Relaxed point defects in Mg2OSe (Pmmn)

Each is one defect in a periodic cell, named by the atoms that it adds and removes. Nearby atoms may have rearranged, and its site needn't be the most stable one. Unless it was free, the lattice is the bulk crystal's, which may come from another functional.

O in place of one Mg atom (Mg31O17Se16, charge +2), relaxed in r2SCAN:
64
Lattice="-7.3672 0 8.0924 -7.3672 0 -8.0924 -7.3672 -8.0936 0" pbc="T T T"
Se -8.002 -0.761 -7.035
Se -11.96 -5.036 -6.729
Mg -10.199 -3.075 -6.691
O -10.105 -2.98 -4.661
O -13.695 -7.079 -4.388
Mg -13.699 -5.127 -4.419
Mg -10.116 -5.038 -4.422
Mg -6.331 -0.939 -4.417
Mg -10.182 -0.992 -4.229
Mg -15.61 -7.079 -3.974
Mg -8.254 -2.998 -3.76
Mg -11.951 -3.043 -3.659
Mg -11.895 -7.08 -3.617
O -15.639 -5.082 -3.495
O -8.278 -5.037 -3.493
O -8.273 -0.983 -3.501
O -11.898 -5.028 -3.375
O -12.004 -1.034 -3.353
O -4.534 -1.038 -3.376
Mg -8.28 -5.092 -1.514
Mg -15.626 -5.121 -1.434
Mg -11.933 -5.037 -1.354
Mg -4.567 -1.033 -1.354
Mg -8.259 -0.942 -1.439
Se -17.496 -7.083 -1.291
Se -10.113 -7.079 -1.264
Se -10.071 -3.043 -1.284
Se -6.478 -3.046 -1.251
Mg -12.012 -1.003 -1.302
Se -13.758 -7.083 -1.194
Se -13.842 -3.019 -1.245
Se -8.012 -5.356 1.091
Se -15.635 -4.993 1.325
Se -8.269 -1.082 1.298
Mg -17.587 -7.074 1.39
Mg -13.847 -7.078 1.393
Se -11.914 -5.054 1.362
Mg -13.625 -3.109 1.42
Mg -10.21 -2.992 1.401
Mg -6.253 -2.961 1.415
Se -11.953 -1.031 1.366
Se -4.544 -1.019 1.367
Mg -10.358 -7.079 1.478
O -8.337 -7.107 1.749
O -17.473 -7.081 3.426
O -13.793 -7.08 3.402
O -10.104 -3.09 3.429
O -6.406 -3.062 3.427
O -13.772 -3.007 3.43
O -10.247 -7.079 3.511
Mg -13.796 -5.049 3.718
Mg -10.119 -1.028 3.669
Mg -6.428 -1.017 3.714
Mg -10.18 -5.074 3.864
Mg -15.634 -7.079 4.314
Mg -8.255 -3.071 4.332
Mg -11.954 -3.026 4.439
Mg -12.036 -7.08 4.507
O -8.278 -1.028 4.59
O -12.006 -5.032 4.738
Mg -8.286 -0.974 6.567
Se -13.816 -7.079 6.7
Mg -12.009 -5.066 6.789
Se -10.074 -3.021 6.803

O in place of one Mg atom (Mg31O17Se16, charge -2), loosely relaxed in r2SCAN:
64
Lattice="-7.3672 0 8.0924 -7.3672 0 -8.0924 -7.3672 -8.0936 0" pbc="T T T"
Se -8.27 -1.156 -6.863
Se -11.921 -5.143 -6.754
Mg -13.82 -7.005 -6.707
Mg -10.179 -3.037 -6.687
O -13.834 -7.266 -4.791
O -10.093 -3.063 -4.679
Mg -6.43 -1.073 -4.467
Mg -10.031 -5.092 -4.442
Mg -10.099 -1.058 -4.36
Mg -12.075 -6.949 -3.97
Mg -15.527 -6.982 -3.842
Mg -12.082 -3.225 -3.785
Mg -8.261 -3.062 -3.669
O -11.935 -1.04 -3.465
O -8.244 -1.041 -3.455
O -4.605 -0.981 -3.5
O -15.883 -5.116 -3.39
O -11.667 -5.119 -3.375
O -8.22 -5.093 -3.449
Mg -15.578 -4.964 -1.466
Mg -4.644 -0.807 -1.482
Se -13.814 -7.034 -1.381
Mg -11.795 -5.144 -1.43
Mg -8.251 -5.103 -1.386
Se -13.488 -3.112 -1.361
Mg -11.859 -1.069 -1.435
Mg -8.231 -0.978 -1.419
Se -10.016 -7.186 -1.336
Se -17.468 -7.132 -1.346
Se -6.347 -3.066 -1.305
Se -9.963 -3.038 -1.339
Mg -10.088 -7.186 1.343
Mg -17.455 -7.146 1.332
Mg -13.804 -7.112 1.329
Se -11.921 -5.111 1.329
Se -8.32 -5.107 1.284
Se -15.648 -5.039 1.257
Mg -13.745 -3.074 1.325
Se -11.934 -1.066 1.301
Se -8.24 -1.022 1.286
Se -4.621 -0.997 1.323
Mg -10.084 -3.028 1.37
Mg -6.44 -3.243 1.472
O -10.096 -7.151 3.371
O -17.426 -7.114 3.365
O -13.807 -7.098 3.385
O -13.785 -3.084 3.409
O -10.136 -3.051 3.425
O -6.443 -2.947 3.387
Mg -13.789 -5.095 3.635
Mg -10.153 -5.098 3.636
Mg -6.424 -1.027 3.622
Mg -10.104 -1.027 3.695
Mg -11.941 -7.144 4.3
Mg -15.628 -7.13 4.408
Mg -8.176 -3.187 4.364
Mg -11.96 -3.057 4.406
O -11.987 -5.137 4.613
O -8.245 -1.03 4.611
O -8.839 -3.046 6.418
Mg -8.131 -1.197 6.633
Se -13.812 -7.155 6.738
Mg -11.995 -5.28 6.669
Se -10.654 -3.046 6.798

O in place of one Mg atom (Mg31O17Se16, charge -4), loosely relaxed in r2SCAN:
64
Lattice="-7.3672 0 8.0924 -7.3672 0 -8.0924 -7.3672 -8.0936 0" pbc="T T T"
Se -11.836 -5.089 -6.865
Mg -10.07 -2.881 -6.689
Se -8.163 -0.899 -6.669
Mg -13.732 -6.976 -6.618
O -13.633 -7.292 -4.714
O -10.079 -2.99 -4.694
Mg -10.052 -5.056 -4.506
Mg -6.274 -1.142 -4.428
Mg -10.049 -0.976 -4.264
Mg -15.348 -7.013 -3.817
Mg -11.966 -6.977 -3.781
Mg -12.041 -3.154 -3.842
Mg -8.249 -3.025 -3.706
O -8.265 -5.06 -3.495
O -11.975 -1.019 -3.491
O -15.592 -5.138 -3.425
O -11.681 -5.047 -3.41
O -4.499 -1.07 -3.398
O -8.184 -1.023 -3.42
Mg -16.066 -4.958 -1.511
Mg -11.872 -5.029 -1.451
Mg -11.939 -1.09 -1.457
Se -13.776 -7.072 -1.387
Se -10.036 -6.948 -1.358
Mg -8.264 -5.026 -1.424
Se -13.782 -3.066 -1.404
Se -6.319 -3.096 -1.371
Se -10.033 -3.027 -1.356
Mg -8.177 -1.042 -1.401
Mg -4.571 -0.808 -1.372
Se -17.445 -7.398 -1.285
Se -15.676 -5.059 1.219
Se -11.964 -5.066 1.238
Mg -17.461 -7.204 1.333
Mg -13.851 -7.081 1.261
Se -8.243 -5.061 1.263
Mg -13.806 -3.008 1.312
Se -11.903 -1.13 1.32
Se -8.229 -1.087 1.294
Mg -10.033 -7.058 1.389
Mg -6.357 -3.209 1.36
Se -4.597 -0.861 1.407
Mg -10.108 -3.138 1.456
O -13.927 -7.095 3.296
O -13.925 -3.068 3.312
O -6.355 -2.923 3.28
O -17.439 -7.132 3.369
O -10.071 -7.09 3.437
Mg -13.867 -5.032 3.521
O -10.022 -3.104 3.482
Mg -6.467 -1.009 3.531
Mg -10.072 -1.088 3.747
Mg -12.038 -7.142 4.077
Mg -10.121 -5.151 4.063
Mg -8.045 -3.255 4.202
Mg -15.65 -7.094 4.384
O -12.208 -5.239 4.451
O -8.208 -1.019 4.604
Mg -11.581 -3.206 4.914
O -10.432 -4.579 5.9
Mg -11.943 -5.397 6.592
Mg -8.09 -0.956 6.645
Se -13.787 -7.122 6.76
Se -10.021 -2.318 7.088

O in place of one Mg atom (Mg31O17Se16, charge +1, atomic moments summing to 0.7 μB), loosely relaxed in r2SCAN:
64
Lattice="-7.3672 0 8.0924 -7.3672 0 -8.0924 -7.3672 -8.0936 0" pbc="T T T"
Se -8.07 -0.804 -6.981
Se -11.917 -5.004 -6.713
Mg -10.195 -3.072 -6.693
O -10.101 -2.978 -4.657
Mg -6.323 -0.937 -4.451
O -13.692 -7.079 -4.403
Mg -13.689 -5.13 -4.449
Mg -10.112 -5.036 -4.433
Mg -10.186 -0.99 -4.243
Mg -15.61 -7.08 -3.985
Mg -8.25 -2.995 -3.744
Mg -11.896 -7.081 -3.609
Mg -11.953 -3.043 -3.645
O -15.639 -5.087 -3.501
O -8.275 -5.036 -3.484
O -8.273 -0.979 -3.504
O -11.893 -5.03 -3.381
O -12.009 -1.034 -3.354
O -4.53 -1.037 -3.381
Mg -8.277 -5.084 -1.495
Mg -15.619 -5.126 -1.435
Mg -11.936 -5.049 -1.355
Mg -4.571 -1.023 -1.354
Mg -8.254 -0.942 -1.438
Se -17.493 -7.08 -1.296
Se -10.115 -7.081 -1.298
Se -10.085 -3.051 -1.306
Se -13.817 -3.031 -1.279
Se -6.452 -3.04 -1.281
Mg -12.006 -1.004 -1.294
Se -13.771 -7.084 -1.209
Se -8.072 -5.304 1.132
Se -15.623 -4.983 1.346
Se -8.25 -1.089 1.329
Mg -17.589 -7.079 1.389
Mg -13.842 -7.077 1.387
Se -11.907 -5.044 1.376
Mg -13.626 -3.082 1.407
Mg -10.201 -2.991 1.399
Mg -6.253 -2.987 1.406
Se -11.918 -1.061 1.384
Se -4.542 -1.022 1.378
Mg -10.369 -7.08 1.468
O -8.379 -7.094 1.765
O -17.465 -7.082 3.428
O -13.797 -7.081 3.404
O -10.099 -3.092 3.434
O -6.406 -3.066 3.427
O -13.773 -3.003 3.427
O -10.263 -7.079 3.517
Mg -13.799 -5.045 3.695
Mg -10.114 -1.031 3.66
Mg -6.43 -1.022 3.694
Mg -10.185 -5.077 3.852
Mg -15.632 -7.08 4.338
Mg -8.25 -3.074 4.351
Mg -11.956 -3.025 4.45
Mg -12.045 -7.08 4.525
O -8.273 -1.03 4.602
O -12.012 -5.033 4.737
Mg -8.276 -0.983 6.593
Se -13.82 -7.081 6.671
Mg -12.008 -5.064 6.797
Se -10.085 -3.02 6.786

O in place of one Mg atom (Mg31O17Se16, charge -3, atomic moments summing to 0.7 μB), relaxed in r2SCAN:
64
Lattice="-7.3672 0 8.0924 -7.3672 0 -8.0924 -7.3672 -8.0936 0" pbc="T T T"
Se -11.826 -5.078 -6.864
Mg -13.734 -6.972 -6.652
Se -8.177 -0.975 -6.693
Mg -10.068 -2.962 -6.629
O -13.672 -7.261 -4.739
O -10.051 -3.018 -4.652
Mg -10.028 -5.073 -4.451
Mg -6.325 -1.094 -4.451
Mg -10.039 -0.998 -4.283
Mg -15.385 -6.979 -3.825
Mg -11.988 -6.975 -3.804
Mg -12.04 -3.175 -3.82
Mg -8.208 -3.04 -3.666
O -8.23 -5.079 -3.471
O -11.952 -1.044 -3.478
O -15.669 -5.107 -3.405
O -11.673 -5.067 -3.387
O -4.527 -1.066 -3.426
O -8.18 -1.025 -3.428
Mg -16.062 -4.939 -1.498
Se -13.777 -7.07 -1.391
Mg -11.875 -5.068 -1.436
Mg -8.263 -5.065 -1.402
Se -13.776 -3.091 -1.397
Se -6.331 -3.085 -1.366
Mg -11.928 -1.095 -1.445
Mg -8.196 -0.997 -1.407
Mg -4.607 -0.86 -1.403
Se -17.468 -7.274 -1.329
Se -10.025 -7.036 -1.345
Se -10.028 -3.023 -1.341
Mg -17.449 -7.177 1.341
Mg -13.816 -7.109 1.271
Se -15.64 -5.054 1.255
Se -11.953 -5.082 1.253
Se -8.237 -5.067 1.266
Mg -13.755 -3.029 1.332
Se -11.899 -1.093 1.294
Se -8.236 -1.062 1.281
Mg -10.041 -7.062 1.403
Mg -6.347 -3.205 1.362
Mg -10.095 -3.12 1.4
Se -4.566 -0.909 1.383
O -13.882 -7.119 3.322
O -6.351 -2.935 3.282
O -17.433 -7.134 3.38
O -10.067 -7.088 3.445
O -13.776 -3.084 3.397
O -10.072 -3.093 3.422
Mg -13.843 -5.091 3.537
Mg -6.435 -1.024 3.543
Mg -10.084 -1.085 3.731
Mg -10.15 -5.092 4.03
Mg -12.007 -7.165 4.186
Mg -8.065 -3.243 4.157
Mg -15.635 -7.123 4.391
O -12.153 -5.243 4.497
Mg -11.864 -3.168 4.596
O -8.214 -1.058 4.599
O -10.478 -4.26 5.932
Mg -11.97 -5.255 6.606
Mg -8.059 -1.002 6.629
Se -13.766 -7.117 6.744
Se -10.02 -2.424 7.116

Se in place of one Mg atom (Mg31O16Se17, charge +2), relaxed in r2SCAN:
64
Lattice="-7.3672 0 8.0924 -7.3672 0 -8.0924 -7.3672 -8.0936 0" pbc="T T T"
Se -13.818 -7.064 -6.833
Se -12.015 -5.156 -6.79
Se -8.245 -0.923 -6.782
Mg -10.118 -3.023 -6.721
O -10.128 -3.033 -4.688
O -13.814 -7.076 -4.593
Mg -10.12 -5.058 -4.389
Mg -10.136 -1.008 -4.387
Mg -13.814 -5.051 -4.316
Mg -6.448 -1.011 -4.332
Mg -11.976 -3.032 -3.689
Mg -8.281 -3.035 -3.688
Mg -15.702 -7.08 -3.631
Mg -11.925 -7.08 -3.63
O -8.283 -5.061 -3.433
O -15.672 -5.049 -3.426
O -11.957 -5.049 -3.427
O -11.977 -1.007 -3.434
O -8.3 -1.016 -3.426
O -4.594 -1.015 -3.427
Se -17.503 -7.082 -1.352
Se -10.127 -7.081 -1.353
Mg -15.655 -5.05 -1.368
Mg -11.974 -5.05 -1.368
Mg -8.322 -5.035 -1.409
Mg -11.937 -1.034 -1.407
Mg -8.283 -1.015 -1.369
Mg -4.611 -1.015 -1.37
Se -13.814 -7.077 -1.339
Se -13.813 -3.019 -1.344
Se -10.128 -3.035 -1.306
Se -6.447 -3.045 -1.345
Se -8.246 -5.154 1.303
Se -8.303 -1.036 1.349
Se -4.591 -1.035 1.347
Se -12.016 -0.922 1.311
Mg -17.439 -7.085 1.369
Mg -13.815 -7.082 1.383
Mg -10.186 -7.084 1.369
Se -15.674 -5.037 1.353
Se -11.956 -5.036 1.352
Mg -13.815 -3.045 1.371
Mg -10.14 -3.024 1.372
Mg -6.448 -3.02 1.369
O -17.496 -7.081 3.418
O -10.133 -7.081 3.418
O -6.447 -3.052 3.415
O -13.814 -3.017 3.417
O -10.134 -3.033 3.405
O -13.814 -7.082 3.457
Mg -10.14 -5.058 3.703
Mg -13.815 -5.048 3.677
Mg -10.125 -1.008 3.705
Mg -6.447 -1.021 3.68
Mg -15.678 -7.081 4.366
Mg -11.951 -7.081 4.365
Mg -11.98 -3.034 4.404
Mg -8.285 -3.032 4.403
O -11.979 -5.061 4.658
O -8.285 -1.007 4.66
Mg -11.939 -5.035 6.681
Mg -8.323 -1.034 6.687
Se -13.811 -7.081 6.796
Se -10.134 -3.036 6.786

Se in place of one Mg atom (Mg31O16Se17, charge -2), loosely relaxed in r2SCAN:
64
Lattice="-7.3672 0 8.0924 -7.3672 0 -8.0924 -7.3672 -8.0936 0" pbc="T T T"
Se -14.544 -7.896 -7.895
Se -11.988 -5.037 -6.746
Mg -10.266 -3.103 -6.649
Se -8.385 -1.396 -6.335
Mg -13.806 -5.15 -4.584
O -10.232 -3.038 -4.582
Mg -6.416 -0.967 -4.474
O -13.817 -7.107 -4.422
Mg -10.19 -5.039 -4.385
Mg -10.152 -1.018 -4.306
Mg -8.295 -2.992 -3.761
Mg -15.613 -7.096 -3.604
Mg -11.996 -7.08 -3.64
Mg -12.036 -3.037 -3.594
O -8.339 -4.987 -3.475
O -11.995 -5.057 -3.406
O -15.651 -5.049 -3.415
O -12.019 -0.968 -3.382
O -4.562 -1.008 -3.395
O -8.317 -1.021 -3.314
Se -10.154 -7.048 -1.369
Mg -15.635 -5.05 -1.369
Mg -11.998 -5.069 -1.361
Mg -8.344 -4.942 -1.391
Mg -4.639 -0.978 -1.359
Se -17.513 -7.078 -1.313
Se -13.83 -7.065 -1.257
Se -13.817 -3.057 -1.331
Se -10.173 -3.008 -1.34
Se -6.429 -2.968 -1.322
Mg -8.297 -1.029 -1.314
Mg -12.101 -0.925 -1.286
Se -15.671 -5.08 1.348
Se -11.948 -5.089 1.348
Mg -17.589 -7.064 1.393
Mg -9.867 -7.128 1.371
Mg -13.809 -7.033 1.362
Se -8.333 -4.894 1.36
Mg -13.74 -3.092 1.425
Mg -10.107 -3.016 1.397
Mg -6.429 -3.024 1.366
Se -11.865 -1.135 1.431
Se -8.261 -0.967 1.367
Se -4.586 -0.967 1.357
O -17.509 -7.061 3.442
O -10.073 -7.09 3.435
O -13.799 -7.043 3.378
O -6.425 -3.024 3.419
O -13.748 -3.055 3.491
O -10.08 -3.016 3.477
Mg -10.067 -5.045 3.625
Mg -10.128 -0.996 3.636
Mg -6.428 -0.977 3.624
Mg -13.785 -5.04 3.743
Mg -15.658 -7.031 4.372
Mg -11.929 -7.042 4.359
Mg -8.237 -3.052 4.351
Mg -11.917 -3.007 4.402
O -11.872 -5.012 4.629
O -8.265 -0.99 4.62
Se -13.738 -6.654 6.352
Mg -8.421 -1.104 6.598
Mg -11.883 -4.969 6.723
Se -10.126 -3.01 6.787

Se in place of one Mg atom (Mg31O16Se17, charge -4), relaxed in r2SCAN:
64
Lattice="-7.3672 0 8.0924 -7.3672 0 -8.0924 -7.3672 -8.0936 0" pbc="T T T"
Se -11.741 -4.532 -6.974
Mg -9.988 -2.868 -6.759
Se -8.297 -1.019 -6.794
Se -13.079 -7.097 -6.199
O -10.111 -3.011 -4.679
Mg -13.912 -5.271 -4.493
Mg -10.1 -5.041 -4.531
Mg -6.544 -0.795 -4.475
Mg -10.181 -1.021 -4.441
Mg -12.016 -7.079 -3.862
Mg -11.985 -3.103 -3.776
O -14.016 -7.073 -3.689
Mg -8.314 -3.009 -3.658
O -11.915 -5.073 -3.486
O -8.263 -5.053 -3.478
O -4.554 -0.991 -3.479
Mg -15.872 -7.077 -3.434
O -15.81 -5.038 -3.375
O -12.005 -1.053 -3.446
O -8.439 -1.025 -3.375
Se -10.08 -3.143 -1.481
Se -10.122 -7.077 -1.362
Mg -11.985 -5.121 -1.442
Mg -8.256 -5.093 -1.405
Se -13.818 -3.087 -1.394
Se -6.449 -2.979 -1.393
Mg -12.002 -1.076 -1.398
Mg -4.617 -0.942 -1.435
Se -17.555 -7.076 -1.279
Mg -15.662 -5.027 -1.331
Mg -8.297 -1.04 -1.331
Se -13.843 -7.079 -1.021
Se -11.727 -1.545 1.108
Se -8.29 -5.057 1.3
Mg -9.979 -3.206 1.338
Mg -18.026 -7.082 1.392
Mg -13.812 -7.083 1.44
Mg -10.072 -7.079 1.396
Se -11.958 -5.134 1.37
Se -15.626 -5.008 1.361
Mg -6.45 -3.073 1.381
Mg -13.817 -2.984 1.382
Se -8.254 -1.065 1.36
Se -4.583 -0.932 1.376
O -17.429 -7.082 3.372
O -13.822 -7.081 3.408
O -10.112 -3.055 3.418
O -6.48 -3.098 3.43
O -13.847 -2.966 3.431
O -10.198 -7.08 3.481
Mg -13.828 -5.022 3.624
Mg -10.103 -1.026 3.562
Mg -6.462 -1.044 3.631
Mg -10.183 -5.044 3.657
Mg -11.988 -2.964 4.322
Mg -15.635 -7.08 4.389
Mg -8.313 -3.057 4.437
Mg -12.05 -7.08 4.452
O -12.006 -5.011 4.645
O -8.267 -1.011 4.617
Se -13.809 -7.081 6.573
Se -10.082 -2.928 6.615
Mg -12.002 -4.99 6.697
Mg -8.257 -0.974 6.69

Se in place of one Mg atom (Mg31O16Se17, charge +1, atomic moments summing to 0.7 μB), relaxed in r2SCAN:
64
Lattice="-7.3672 0 8.0924 -7.3672 0 -8.0924 -7.3672 -8.0936 0" pbc="T T T"
Se -13.826 -7.076 -6.901
Se -11.881 -4.932 -6.759
Se -8.375 -1.136 -6.755
Mg -10.128 -3.032 -6.698
O -13.816 -7.079 -4.577
O -10.129 -3.033 -4.625
Mg -13.808 -5.058 -4.386
Mg -10.142 -5.049 -4.409
Mg -10.117 -1.018 -4.408
Mg -6.454 -1.008 -4.393
Mg -11.979 -3.036 -3.687
Mg -8.28 -3.032 -3.689
Mg -15.673 -7.081 -3.644
Mg -11.957 -7.08 -3.645
O -11.97 -5.053 -3.417
O -8.288 -5.062 -3.431
O -15.664 -5.05 -3.436
O -11.973 -1.005 -3.43
O -8.29 -1.013 -3.417
O -4.6 -1.015 -3.436
Mg -15.647 -5.051 -1.374
Mg -11.981 -5.055 -1.367
Mg -8.327 -5.028 -1.407
Mg -11.933 -1.04 -1.404
Mg -8.278 -1.012 -1.367
Mg -4.615 -1.016 -1.375
Se -17.506 -7.079 -1.348
Se -13.814 -7.079 -1.333
Se -10.119 -7.08 -1.347
Se -13.812 -3.02 -1.343
Se -10.127 -3.035 -1.298
Se -6.452 -3.046 -1.344
Se -8.22 -5.151 1.3
Se -4.635 -0.979 1.347
Se -12.037 -0.923 1.303
Mg -13.815 -7.082 1.389
Mg -10.143 -7.12 1.371
Mg -17.485 -7.046 1.371
Se -15.626 -5.091 1.35
Se -11.937 -5.038 1.354
Mg -13.85 -3.057 1.376
Mg -10.14 -3.025 1.368
Mg -6.411 -3.007 1.375
Se -8.321 -1.034 1.352
O -17.513 -7.079 3.42
O -10.116 -7.083 3.42
O -13.805 -3.031 3.426
O -10.133 -3.033 3.396
O -6.455 -3.038 3.426
O -13.814 -7.081 3.478
Mg -13.811 -5.053 3.683
Mg -10.136 -5.058 3.7
Mg -10.128 -1.008 3.701
Mg -6.45 -1.015 3.685
Mg -15.69 -7.077 4.365
Mg -11.938 -7.084 4.365
Mg -11.976 -3.036 4.417
Mg -8.286 -3.03 4.417
O -11.976 -5.069 4.669
O -8.285 -0.997 4.67
Mg -11.919 -5.018 6.713
Se -10.13 -3.033 6.706
Mg -8.34 -1.048 6.716
Se -13.813 -7.077 6.796

Se in place of one Mg atom (Mg31O16Se17, charge -1, atomic moments summing to 0.6 μB), relaxed in r2SCAN:
64
Lattice="-7.3672 0 8.0924 -7.3672 0 -8.0924 -7.3672 -8.0936 0" pbc="T T T"
Se -11.988 -5.033 -6.739
Mg -10.253 -3.099 -6.655
Se -8.45 -1.253 -6.451
Mg -13.83 -5.151 -4.581
O -10.208 -3.044 -4.591
O -13.836 -7.104 -4.428
Mg -10.175 -5.049 -4.388
Mg -6.466 -0.96 -4.439
Mg -10.156 -1.019 -4.333
Mg -12.012 -7.082 -3.674
Mg -8.309 -2.999 -3.731
Mg -15.645 -7.085 -3.63
Mg -12.034 -3.062 -3.643
O -8.325 -5.003 -3.457
O -11.975 -5.074 -3.394
O -15.672 -5.048 -3.415
O -12.013 -0.989 -3.396
O -4.575 -1.002 -3.405
O -8.325 -1.015 -3.342
Mg -15.632 -5.061 -1.374
Mg -11.984 -5.083 -1.358
Mg -8.346 -4.921 -1.378
Mg -11.954 -1.038 -1.355
Mg -4.621 -0.983 -1.359
Se -17.522 -7.086 -1.308
Se -13.806 -7.064 -1.255
Se -10.051 -7.106 -1.29
Se -13.81 -3.065 -1.325
Se -10.16 -3.022 -1.335
Se -6.44 -2.956 -1.33
Mg -8.28 -1.007 -1.328
Se -21.536 -7.848 0.192
Se -15.667 -5.073 1.348
Mg -17.575 -7.053 1.402
Mg -13.824 -7.053 1.364
Mg -10.047 -7.096 1.418
Se -11.967 -5.07 1.351
Se -8.321 -4.974 1.353
Mg -13.816 -3.081 1.403
Mg -10.088 -3.054 1.391
Mg -6.448 -3.043 1.364
Se -11.913 -1.11 1.387
Se -8.31 -0.981 1.376
Se -4.624 -0.982 1.367
O -13.811 -7.048 3.391
O -6.445 -3.039 3.419
O -17.507 -7.074 3.456
O -10.12 -7.078 3.457
O -13.796 -3.024 3.453
O -10.106 -3.002 3.455
Mg -6.436 -0.992 3.632
Mg -13.806 -5.027 3.684
Mg -10.095 -5.034 3.653
Mg -10.108 -0.995 3.712
Mg -15.657 -7.044 4.39
Mg -11.946 -7.045 4.362
Mg -11.955 -2.997 4.384
Mg -8.249 -3.05 4.38
O -11.915 -5 4.628
O -8.245 -0.994 4.676
Se -13.718 -6.597 6.352
Mg -11.856 -4.921 6.727
Mg -8.332 -1.124 6.696
Se -10.113 -3.004 6.767

Se in place of one Mg atom (Mg31O16Se17, charge -3, atomic moments summing to 0.6 μB), loosely relaxed in r2SCAN:
64
Lattice="-7.3672 0 8.0924 -7.3672 0 -8.0924 -7.3672 -8.0936 0" pbc="T T T"
Se -12.061 -5.099 -6.779
Mg -10.342 -3.226 -6.644
Se -8.361 -1.803 -6.307
Mg -13.841 -5.14 -4.597
O -10.306 -3.114 -4.559
Mg -6.426 -0.972 -4.55
O -13.836 -7.102 -4.396
Mg -10.127 -1.066 -4.409
Mg -10.212 -5.068 -4.285
Mg -8.283 -3.02 -3.87
Mg -15.636 -7.105 -3.615
Mg -12.037 -7.076 -3.608
Mg -12.058 -3.034 -3.588
O -8.312 -5.006 -3.455
O -12.057 -5.051 -3.403
O -15.647 -5.027 -3.421
O -11.967 -0.98 -3.448
O -8.309 -1.041 -3.353
O -4.573 -0.999 -3.408
Se -10.192 -6.995 -1.474
Mg -15.643 -5.028 -1.376
Mg -12.001 -5.043 -1.37
Mg -8.284 -1.069 -1.357
Mg -4.601 -0.983 -1.371
Mg -12.017 -0.899 -1.368
Se -17.467 -7.084 -1.338
Se -13.817 -7.073 -1.268
Mg -8.264 -5.039 -1.35
Se -13.819 -2.98 -1.318
Se -10.168 -3.002 -1.346
Se -6.402 -3.004 -1.32
Se -7.632 -7.64 0.668
Mg -13.822 -7.025 1.335
Mg -9.973 -7.044 1.345
Se -15.688 -5.173 1.306
Se -11.914 -5.106 1.315
Se -4.545 -0.966 1.324
Mg -17.587 -7.06 1.391
Se -8.365 -4.697 1.366
Mg -6.435 -2.977 1.377
Mg -10.142 -2.893 1.389
Se -11.966 -1.056 1.355
Se -8.259 -0.935 1.353
Mg -13.683 -3.194 1.462
O -13.773 -7.043 3.319
O -17.521 -7.055 3.434
O -10.057 -7.092 3.4
O -6.431 -2.99 3.43
O -13.663 -3.116 3.527
O -10.091 -2.956 3.469
Mg -10.032 -5.01 3.589
Mg -6.412 -0.954 3.641
Mg -10.129 -0.962 3.698
Mg -13.725 -5.08 3.901
Mg -15.63 -7.03 4.33
Mg -11.883 -7.049 4.34
Mg -8.246 -3.004 4.398
Mg -11.88 -3.002 4.455
O -11.786 -5.011 4.623
O -8.255 -0.958 4.646
Se -13.664 -6.848 6.294
Mg -11.879 -5.036 6.701
Mg -8.245 -0.903 6.705
Se -10.092 -2.973 6.766

Mg in place of one O atom (Mg33O15Se16, charge +2), relaxed in r2SCAN:
64
Lattice="-7.3672 0 8.0924 -7.3672 0 -8.0924 -7.3672 -8.0936 0" pbc="T T T"
Mg -13.814 -6.865 -6.983
Se -8.346 -0.991 -6.859
Se -11.977 -5.023 -6.743
Mg -10.129 -3.048 -6.712
Mg -6.446 -0.932 -5.221
O -10.134 -3.01 -4.667
Mg -13.814 -5.036 -4.425
Mg -10.125 -5.034 -4.407
Mg -10.194 -0.995 -4.426
Mg -11.984 -3.028 -3.686
Mg -8.314 -3.006 -3.729
Mg -15.755 -7.07 -3.628
Mg -11.872 -7.07 -3.628
O -15.646 -5.061 -3.434
O -11.981 -5.06 -3.434
O -8.274 -5.007 -3.449
O -11.985 -0.993 -3.431
O -8.351 -1.006 -3.276
O -4.542 -1.006 -3.276
Mg -6.446 -0.958 -2.713
Mg -15.645 -5.043 -1.377
Mg -11.982 -5.043 -1.377
Mg -8.293 -5.003 -1.403
Se -13.814 -3.033 -1.378
Mg -12.031 -0.999 -1.419
Se -17.544 -7.005 -1.336
Se -10.083 -7.005 -1.336
Se -10.177 -3.078 -1.339
Se -6.446 -3.006 -1.287
Se -13.813 -7.047 -1.25
Mg -8.709 -1.011 -1.176
Mg -4.184 -1.011 -1.176
Mg -13.814 -3.178 1.248
Se -11.913 -0.992 1.234
Se -8.284 -5.023 1.35
Mg -13.814 -7.083 1.415
Mg -17.498 -7.029 1.395
Mg -10.129 -7.029 1.395
Se -15.657 -5.051 1.355
Se -11.971 -5.051 1.355
Mg -10.131 -3.049 1.381
Mg -6.446 -2.984 1.408
Se -8.311 -0.994 1.383
Se -4.581 -0.994 1.383
O -17.482 -7.067 3.44
O -13.814 -7.062 3.429
O -10.146 -7.067 3.44
O -10.126 -3.01 3.426
O -6.446 -3.013 3.434
O -13.813 -2.899 3.394
Mg -13.813 -5.018 3.663
Mg -10.134 -5.034 3.685
Mg -10.066 -0.995 3.666
Mg -6.446 -0.991 3.705
Mg -15.636 -7.045 4.403
Mg -11.991 -7.045 4.403
Mg -11.945 -3.006 4.364
Mg -8.276 -3.028 4.406
O -11.986 -5.007 4.644
O -8.275 -0.993 4.662
Se -13.813 -7.033 6.653
Mg -11.967 -5.003 6.689
Mg -8.229 -0.999 6.674
Se -10.083 -3.077 6.754
